Relaxed structures from a DFT study of a neutral C atom on Si's site in H-covered Si(110)

They can include metastable forms and reference structures, such as a clean host or a free molecule. Learned potentials proposed many of the starting structures, and made any amorphous part.

A slab (CH24Si107), relaxed in r2SCAN+rVV10 with the first 24 atoms held:
132
Lattice="11.5311 0 0 0 10.8716 0 0 0 30" pbc="T T F"
H 0 0.499 6
H 3.844 0.499 6
H 7.687 0.499 6
H 1.922 3.578 6
H 5.766 3.578 6
H 9.609 3.578 6
H 0 5.934 6
H 3.844 5.934 6
H 7.687 5.934 6
H 1.922 9.014 6
H 5.766 9.014 6
H 9.609 9.014 6
Si 0 1.359 7.217
Si 3.844 1.359 7.217
Si 7.687 1.359 7.217
Si 1.922 2.718 7.217
Si 5.766 2.718 7.217
Si 9.609 2.718 7.217
Si 0 6.795 7.217
Si 3.844 6.795 7.217
Si 7.687 6.795 7.217
Si 1.922 8.154 7.217
Si 5.766 8.154 7.217
Si 9.609 8.154 7.217
Si 1.921 4.078 9.13
Si 5.766 4.078 9.13
Si 9.61 4.078 9.13
Si 0 5.436 9.131
Si 3.843 5.435 9.131
Si 7.688 5.435 9.131
Si 1.922 9.513 9.131
Si 5.766 9.513 9.13
Si 9.609 9.513 9.131
Si 0 10.87 9.131
Si 3.844 10.87 9.128
Si 7.688 10.87 9.128
Si 3.843 1.36 11.045
Si 7.688 1.36 11.045
Si 1.921 2.717 11.048
Si 5.766 2.718 11.048
Si 9.61 2.717 11.048
Si 5.766 8.153 11.048
Si 0 1.358 11.05
Si 0 6.795 11.051
Si 3.843 6.794 11.051
Si 7.688 6.794 11.051
Si 1.922 8.154 11.052
Si 9.609 8.154 11.052
Si 0 0 12.973
Si 3.843 0.003 12.966
Si 7.688 0.003 12.966
Si 1.92 4.074 12.97
Si 5.766 4.076 12.971
Si 9.611 4.074 12.97
Si 0 5.435 12.971
Si 3.842 5.434 12.972
Si 7.689 5.434 12.972
Si 1.922 9.513 12.975
Si 5.766 9.515 12.967
Si 9.609 9.513 12.975
Si 0 1.35 14.902
Si 3.842 1.363 14.885
Si 7.689 1.363 14.885
Si 1.916 2.719 14.895
Si 5.766 2.721 14.894
Si 9.615 2.719 14.895
Si 0 6.794 14.893
Si 3.842 6.795 14.892
Si 7.689 6.795 14.893
Si 1.92 8.152 14.897
Si 5.766 8.151 14.884
Si 9.611 8.152 14.897
Si 1.915 4.084 16.814
Si 5.766 4.09 16.81
Si 9.616 4.084 16.814
Si 3.839 5.44 16.816
Si 7.692 5.44 16.816
Si 0 5.458 16.83
Si 1.927 9.5 16.827
Si 5.765 9.508 16.803
Si 9.604 9.5 16.827
Si 0 10.859 16.828
Si 3.841 10.864 16.794
Si 7.69 10.864 16.794
Si 0 1.362 18.74
Si 3.845 1.355 18.701
Si 7.686 1.355 18.702
Si 1.923 2.72 18.73
Si 5.765 2.711 18.711
Si 9.608 2.72 18.73
Si 5.765 8.141 18.718
Si 0 6.831 18.756
Si 3.858 6.772 18.757
Si 7.673 6.772 18.757
Si 1.946 8.169 18.776
Si 9.585 8.169 18.777
Si 3.889 0.041 20.648
Si 7.642 0.042 20.649
Si 1.92 4.094 20.642
Si 9.611 4.094 20.642
Si 5.766 9.504 20.625
Si 0 0.024 20.678
Si 5.766 3.93 20.717
Si 3.883 5.384 20.672
Si 7.649 5.383 20.672
Si 0 5.453 20.657
Si 1.944 9.56 20.695
Si 9.587 9.56 20.696
C 5.766 2.692 22.193
Si 4.157 1.6 22.401
Si 7.374 1.601 22.401
Si 2.022 2.731 22.543
Si 9.509 2.73 22.543
Si 5.766 8.149 22.545
Si 0 1.416 22.575
Si 0 6.82 22.569
Si 3.855 6.791 22.558
Si 7.676 6.791 22.558
Si 1.937 8.147 22.576
Si 9.594 8.147 22.576
H 5.765 3.32 23.102
H 4.345 0.851 23.679
H 7.185 0.852 23.679
H 2.016 3.623 23.744
H 9.515 3.623 23.744
H 0 0.536 23.784
H 0 5.949 23.784
H 3.869 5.945 23.793
H 7.662 5.945 23.793
H 1.96 8.991 23.811
H 5.766 9.027 23.755
H 9.571 8.991 23.811

A slab (CH24Si107), relaxed in r2SCAN+rVV10 with the first 24 atoms held:
132
Lattice="11.5311 0 0 0 10.8716 0 0 0 30" pbc="T T F"
H 0 0.499 6
H 3.844 0.499 6
H 7.687 0.499 6
H 1.922 3.578 6
H 5.766 3.578 6
H 9.609 3.578 6
H 0 5.934 6
H 3.844 5.934 6
H 7.687 5.934 6
H 1.922 9.014 6
H 5.766 9.014 6
H 9.609 9.014 6
Si 0 1.359 7.217
Si 3.844 1.359 7.217
Si 7.687 1.359 7.217
Si 1.922 2.718 7.217
Si 5.766 2.718 7.217
Si 9.609 2.718 7.217
Si 0 6.795 7.217
Si 3.844 6.795 7.217
Si 7.687 6.795 7.217
Si 1.922 8.154 7.217
Si 5.766 8.154 7.217
Si 9.609 8.154 7.217
Si 3.844 0.001 9.131
Si 7.687 0.001 9.131
Si 1.921 4.078 9.129
Si 5.766 4.076 9.135
Si 9.61 4.078 9.129
Si 0 5.436 9.13
Si 3.844 5.433 9.127
Si 7.687 5.433 9.127
Si 1.922 9.513 9.131
Si 5.766 9.514 9.13
Si 9.609 9.513 9.131
Si 0 10.87 9.131
Si 0 1.359 11.049
Si 1.92 2.719 11.048
Si 9.612 2.719 11.048
Si 0 6.796 11.048
Si 3.843 6.792 11.045
Si 7.688 6.792 11.045
Si 5.766 8.151 11.046
Si 3.843 1.362 11.05
Si 7.688 1.362 11.05
Si 5.766 2.719 11.06
Si 1.923 8.153 11.051
Si 9.608 8.153 11.051
Si 3.844 0 12.969
Si 7.687 0 12.969
Si 1.916 4.076 12.971
Si 5.766 4.075 12.989
Si 9.615 4.076 12.971
Si 0 5.447 12.975
Si 3.842 5.431 12.964
Si 7.689 5.431 12.964
Si 1.922 9.513 12.972
Si 5.766 9.513 12.963
Si 9.609 9.513 12.972
Si 0 10.87 12.97
Si 0 1.335 14.906
Si 3.843 1.359 14.89
Si 7.688 1.359 14.89
Si 1.915 2.709 14.889
Si 5.765 2.712 14.918
Si 9.616 2.709 14.889
Si 0 6.81 14.9
Si 3.842 6.798 14.874
Si 7.689 6.798 14.874
Si 1.931 8.166 14.901
Si 5.766 8.155 14.882
Si 9.6 8.166 14.901
Si 3.87 0.034 16.831
Si 7.661 0.034 16.831
Si 1.921 4.066 16.807
Si 5.765 4.083 16.84
Si 9.61 4.066 16.807
Si 0 5.431 16.806
Si 3.844 5.433 16.782
Si 7.687 5.433 16.782
Si 1.957 9.507 16.843
Si 5.766 9.52 16.799
Si 9.574 9.507 16.843
Si 0 10.828 16.828
Si 0 1.315 18.74
Si 1.916 2.682 18.715
Si 9.616 2.682 18.715
Si 3.887 6.74 18.727
Si 7.644 6.74 18.728
Si 0 6.797 18.722
Si 5.766 8.153 18.709
Si 3.892 1.411 18.76
Si 7.639 1.411 18.76
Si 1.953 8.115 18.755
Si 9.578 8.115 18.755
Si 5.765 2.903 18.893
C 5.766 4.103 20.452
Si 4.111 5.227 20.542
Si 7.42 5.227 20.542
Si 3.855 0.001 20.647
Si 7.676 0.001 20.647
Si 1.986 4.059 20.601
Si 9.545 4.06 20.601
Si 0 5.408 20.606
Si 5.766 9.498 20.644
Si 1.944 9.486 20.667
Si 9.587 9.486 20.667
Si 0 10.823 20.668
Si 5.766 3.025 22.051
Si 3.946 1.547 22.411
Si 7.585 1.547 22.411
Si 3.927 6.636 22.443
Si 7.604 6.636 22.444
Si 0 1.361 22.55
Si 1.922 2.716 22.522
Si 9.609 2.716 22.522
Si 0 6.744 22.525
Si 1.987 7.997 22.487
Si 9.544 7.997 22.487
Si 5.766 8.08 22.521
H 5.766 3.971 23.208
H 4.266 0.87 23.705
H 7.265 0.871 23.705
H 1.927 3.601 23.727
H 9.604 3.601 23.727
H 3.907 5.83 23.702
H 7.624 5.831 23.703
H 0 5.86 23.731
H 0 0.517 23.785
H 2.118 8.779 23.757
H 9.413 8.779 23.757
H 5.766 8.901 23.77

A slab (CH24Si107), relaxed in r2SCAN+rVV10 with the first 24 atoms held:
132
Lattice="11.5311 0 0 0 10.8716 0 0 0 30" pbc="T T F"
H 0 0.499 6
H 3.844 0.499 6
H 7.687 0.499 6
H 1.922 3.578 6
H 5.766 3.578 6
H 9.609 3.578 6
H 0 5.934 6
H 3.844 5.934 6
H 7.687 5.934 6
H 1.922 9.014 6
H 5.766 9.014 6
H 9.609 9.014 6
Si 0 1.359 7.217
Si 3.844 1.359 7.217
Si 7.687 1.359 7.217
Si 1.922 2.718 7.217
Si 5.766 2.718 7.217
Si 9.609 2.718 7.217
Si 0 6.795 7.217
Si 3.844 6.795 7.217
Si 7.687 6.795 7.217
Si 1.922 8.154 7.217
Si 5.766 8.154 7.217
Si 9.609 8.154 7.217
Si 3.844 0.003 9.129
Si 7.687 0.003 9.129
Si 1.92 4.075 9.13
Si 5.766 4.073 9.143
Si 9.611 4.075 9.13
Si 0 5.434 9.129
Si 3.844 5.431 9.129
Si 7.687 5.431 9.129
Si 1.923 9.515 9.13
Si 5.766 9.517 9.127
Si 9.608 9.515 9.13
Si 0 10.87 9.129
Si 3.843 1.363 11.048
Si 7.688 1.363 11.048
Si 0 6.798 11.044
Si 3.846 6.794 11.043
Si 7.685 6.794 11.043
Si 1.924 8.151 11.046
Si 5.766 8.152 11.039
Si 9.607 8.152 11.046
Si 0 1.348 11.054
Si 1.916 2.718 11.051
Si 5.766 2.72 11.079
Si 9.615 2.718 11.051
Si 1.917 4.089 12.966
Si 5.766 4.082 13.015
Si 9.614 4.089 12.966
Si 3.845 5.437 12.965
Si 7.686 5.437 12.965
Si 0 5.462 12.978
Si 1.934 9.497 12.974
Si 5.766 9.507 12.959
Si 9.597 9.498 12.974
Si 0 10.852 12.975
Si 3.845 10.867 12.958
Si 7.687 10.867 12.958
Si 0 1.368 14.874
Si 3.848 1.363 14.867
Si 7.683 1.363 14.867
Si 1.924 2.724 14.878
Si 9.607 2.724 14.878
Si 0 6.838 14.901
Si 3.872 6.755 14.907
Si 7.659 6.756 14.907
Si 5.766 8.146 14.879
Si 1.961 8.16 14.916
Si 9.571 8.16 14.916
Si 5.766 2.715 14.952
Si 0 0.011 16.79
Si 3.897 0.076 16.824
Si 7.635 0.076 16.825
Si 1.919 4.091 16.793
Si 9.613 4.092 16.793
Si 3.891 5.367 16.832
Si 7.64 5.367 16.831
Si 0 5.454 16.794
Si 5.766 9.525 16.782
Si 1.955 9.572 16.813
Si 9.576 9.573 16.813
Si 5.766 3.884 17.03
C 5.766 2.718 18.648
Si 0 1.369 18.699
Si 4.111 1.561 18.682
Si 7.421 1.561 18.682
Si 1.985 2.723 18.695
Si 9.547 2.723 18.695
Si 0 6.829 18.699
Si 3.841 6.805 18.683
Si 7.69 6.805 18.682
Si 1.93 8.178 18.692
Si 5.765 8.163 18.699
Si 9.601 8.178 18.692
Si 5.765 3.874 20.253
Si 3.894 5.35 20.514
Si 7.637 5.35 20.514
Si 0 0.012 20.613
Si 3.906 0.09 20.561
Si 7.625 0.09 20.561
Si 1.915 4.091 20.596
Si 9.616 4.091 20.596
Si 0 5.461 20.607
Si 5.765 9.525 20.62
Si 1.966 9.583 20.568
Si 9.564 9.583 20.569
Si 5.765 2.735 22.319
Si 3.881 6.724 22.433
Si 7.65 6.724 22.433
Si 1.991 8.144 22.437
Si 9.54 8.145 22.437
Si 0 1.384 22.52
Si 3.857 1.401 22.503
Si 7.674 1.402 22.504
Si 1.923 2.728 22.512
Si 9.608 2.729 22.512
Si -0.001 6.885 22.472
Si 5.765 8.107 22.494
H 5.766 3.839 23.33
H 0 0.513 23.736
H 3.904 0.54 23.723
H 7.627 0.54 23.724
H 1.924 3.599 23.728
H 9.607 3.6 23.727
H 3.839 5.894 23.676
H 7.692 5.894 23.676
H 0 6.058 23.718
H 5.766 8.923 23.746
H 2.076 8.953 23.693
H 9.454 8.953 23.693

A slab (CH24Si107), relaxed in r2SCAN+rVV10 with the first 24 atoms held:
132
Lattice="11.5311 0 0 0 10.8716 0 0 0 30" pbc="T T F"
H 0 0.499 6
H 3.844 0.499 6
H 7.687 0.499 6
H 1.922 3.578 6
H 5.766 3.578 6
H 9.609 3.578 6
H 0 5.934 6
H 3.844 5.934 6
H 7.687 5.934 6
H 1.922 9.014 6
H 5.766 9.014 6
H 9.609 9.014 6
Si 0 1.359 7.217
Si 3.844 1.359 7.217
Si 7.687 1.359 7.217
Si 1.922 2.718 7.217
Si 5.766 2.718 7.217
Si 9.609 2.718 7.217
Si 0 6.795 7.217
Si 3.844 6.795 7.217
Si 7.687 6.795 7.217
Si 1.922 8.154 7.217
Si 5.766 8.154 7.217
Si 9.609 8.154 7.217
Si 3.846 0 9.128
Si 7.685 0 9.128
Si 1.917 4.077 9.131
Si 9.614 4.076 9.131
Si 0 5.444 9.134
Si 3.844 5.43 9.127
Si 7.687 5.43 9.127
Si 1.924 9.515 9.128
Si 5.766 9.515 9.123
Si 9.607 9.516 9.127
Si 0 10.867 9.126
Si 5.765 4.071 9.153
Si 3.846 1.358 11.046
Si 7.685 1.359 11.046
Si 1.917 2.706 11.044
Si 9.614 2.706 11.044
Si 3.846 6.798 11.036
Si 7.685 6.798 11.036
Si 5.765 8.158 11.037
Si 0 1.334 11.055
Si 5.765 2.713 11.095
Si 0 6.814 11.052
Si 1.935 8.166 11.052
Si 9.596 8.166 11.052
Si 3.85 5.431 12.947
Si 7.681 5.431 12.946
Si 3.873 0.038 12.987
Si 7.658 0.038 12.987
Si 1.925 4.072 12.955
Si 5.766 4.079 13.039
Si 9.606 4.072 12.955
Si 0 5.427 12.95
Si 1.961 9.504 12.993
Si 5.765 9.519 12.955
Si 9.569 9.504 12.993
Si 0 10.826 12.975
Si 0 1.343 14.862
Si 3.891 1.427 14.912
Si 7.64 1.428 14.912
Si 1.92 2.702 14.867
Si 9.611 2.703 14.867
Si 3.899 6.716 14.906
Si 7.632 6.716 14.905
Si 0 6.783 14.866
Si 1.957 8.092 14.89
Si 5.765 8.141 14.858
Si 9.574 8.092 14.89
Si 5.765 2.908 15.123
Si 1.988 4.066 16.77
C 5.766 4.068 16.754
Si 9.543 4.067 16.77
Si 4.111 5.228 16.765
Si 7.42 5.23 16.765
Si 0 5.417 16.77
Si 1.929 9.494 16.763
Si 5.765 9.506 16.772
Si 9.602 9.495 16.763
Si 0 10.843 16.765
Si 3.841 10.864 16.764
Si 7.689 10.864 16.764
Si 5.765 2.907 18.379
Si 3.89 1.429 18.613
Si 7.641 1.43 18.613
Si 3.897 6.711 18.63
Si 7.634 6.712 18.631
Si 1.957 8.088 18.635
Si 9.574 8.089 18.635
Si 0 1.344 18.67
Si 1.919 2.706 18.675
Si 9.612 2.706 18.676
Si 0 6.779 18.676
Si 5.765 8.135 18.683
Si 5.766 4.083 20.444
Si 3.876 0.038 20.535
Si 7.655 0.038 20.535
Si 1.967 9.503 20.526
Si 9.563 9.504 20.526
Si 0 10.815 20.547
Si 1.922 4.068 20.596
Si 9.609 4.069 20.596
Si 0 5.43 20.601
Si 3.848 5.429 20.591
Si 7.683 5.43 20.591
Si 5.765 9.516 20.583
Si 5.765 2.714 22.359
Si 0 1.308 22.465
Si 3.854 1.368 22.464
Si 7.677 1.37 22.463
Si 1.91 2.675 22.488
Si 9.621 2.675 22.488
Si 0 6.85 22.476
Si 3.849 6.807 22.495
Si 7.682 6.807 22.495
Si 1.944 8.171 22.463
Si 5.765 8.156 22.5
Si 9.587 8.172 22.464
H 5.766 3.688 23.496
H 0 0.448 23.688
H 3.908 0.495 23.676
H 7.622 0.497 23.675
H 1.886 3.523 23.719
H 9.646 3.524 23.719
H 3.836 5.947 23.717
H 7.695 5.948 23.718
H 0 6.012 23.715
H 5.766 9.02 23.72
H 1.946 9.055 23.669
H 9.584 9.056 23.67

A slab (CH24Si107), relaxed in r2SCAN+rVV10 with the first 24 atoms held:
132
Lattice="11.5311 0 0 0 10.8716 0 0 0 30" pbc="T T F"
H 0 0.499 6
H 3.844 0.499 6
H 7.687 0.499 6
H 1.922 3.578 6
H 5.766 3.578 6
H 9.609 3.578 6
H 0 5.934 6
H 3.844 5.934 6
H 7.687 5.934 6
H 1.922 9.014 6
H 5.766 9.014 6
H 9.609 9.014 6
Si 0 1.359 7.217
Si 3.844 1.359 7.217
Si 7.687 1.359 7.217
Si 1.922 2.718 7.217
Si 5.766 2.718 7.217
Si 9.609 2.718 7.217
Si 0 6.795 7.217
Si 3.844 6.795 7.217
Si 7.687 6.795 7.217
Si 1.922 8.154 7.217
Si 5.766 8.154 7.217
Si 9.609 8.154 7.217
Si 3.872 0.034 9.147
Si 7.659 0.034 9.147
Si 1.926 4.075 9.122
Si 9.605 4.075 9.122
Si 0 5.424 9.116
Si 3.853 5.425 9.112
Si 7.678 5.425 9.112
Si 1.955 9.505 9.145
Si 5.766 9.519 9.12
Si 9.576 9.505 9.145
Si 0 10.837 9.125
Si 5.766 4.067 9.179
Si 0 1.341 11.021
Si 1.919 2.699 11.026
Si 9.612 2.699 11.026
Si 0 6.787 11.023
Si 1.957 8.095 11.045
Si 5.766 8.14 11.018
Si 9.574 8.095 11.045
Si 3.889 1.423 11.07
Si 7.642 1.423 11.07
Si 3.899 6.717 11.063
Si 7.632 6.717 11.063
Si 5.766 2.901 11.274
Si 1.989 4.068 12.923
C 5.765 4.066 12.908
Si 9.542 4.068 12.923
Si 4.112 5.227 12.919
Si 7.419 5.227 12.919
Si 0 5.417 12.922
Si 1.931 9.493 12.922
Si 5.766 9.506 12.928
Si 9.6 9.493 12.922
Si 0 10.839 12.923
Si 3.842 10.863 12.924
Si 7.689 10.863 12.924
Si 5.766 2.908 14.543
Si 0 1.343 14.825
Si 3.892 1.429 14.773
Si 7.639 1.429 14.773
Si 1.92 2.703 14.825
Si 9.611 2.703 14.825
Si 3.9 6.711 14.782
Si 7.631 6.711 14.782
Si 0 6.78 14.825
Si 1.958 8.088 14.794
Si 5.765 8.137 14.837
Si 9.573 8.088 14.794
Si 5.765 4.077 16.63
Si 3.873 0.037 16.698
Si 7.658 0.037 16.698
Si 1.924 4.07 16.738
Si 9.607 4.07 16.738
Si 0 5.426 16.742
Si 3.849 5.429 16.742
Si 7.682 5.429 16.742
Si 1.961 9.503 16.69
Si 5.765 9.517 16.738
Si 9.57 9.503 16.69
Si 0 10.824 16.712
Si 0 1.327 18.636
Si 3.845 1.353 18.64
Si 7.686 1.353 18.641
Si 1.916 2.701 18.648
Si 5.766 2.707 18.567
Si 9.615 2.701 18.648
Si 0 6.816 18.637
Si 1.934 8.169 18.635
Si 9.597 8.169 18.635
Si 3.845 6.799 18.651
Si 7.686 6.799 18.651
Si 5.766 8.159 18.659
Si 5.765 4.074 20.495
Si 3.847 0 20.566
Si 7.684 0 20.566
Si 1.915 4.075 20.559
Si 9.616 4.075 20.559
Si 0 5.447 20.557
Si 3.843 5.429 20.556
Si 7.688 5.428 20.556
Si 1.926 9.512 20.565
Si 5.766 9.51 20.581
Si 9.605 9.512 20.565
Si 0 10.865 20.571
Si 5.766 2.723 22.42
Si 0 1.368 22.477
Si 3.846 1.38 22.465
Si 7.685 1.38 22.466
Si 1.918 2.715 22.475
Si 9.613 2.715 22.475
Si 0 6.803 22.475
Si 3.845 6.787 22.474
Si 7.686 6.787 22.474
Si 1.928 8.137 22.471
Si 5.766 8.132 22.484
Si 9.603 8.137 22.471
H 5.765 3.636 23.604
H 0 0.497 23.693
H 3.865 0.518 23.686
H 7.666 0.517 23.686
H 1.92 3.586 23.69
H 9.611 3.586 23.69
H 0 5.927 23.686
H 3.839 5.917 23.69
H 7.692 5.916 23.689
H 1.935 9.011 23.685
H 5.766 8.993 23.706
H 9.596 9.011 23.685
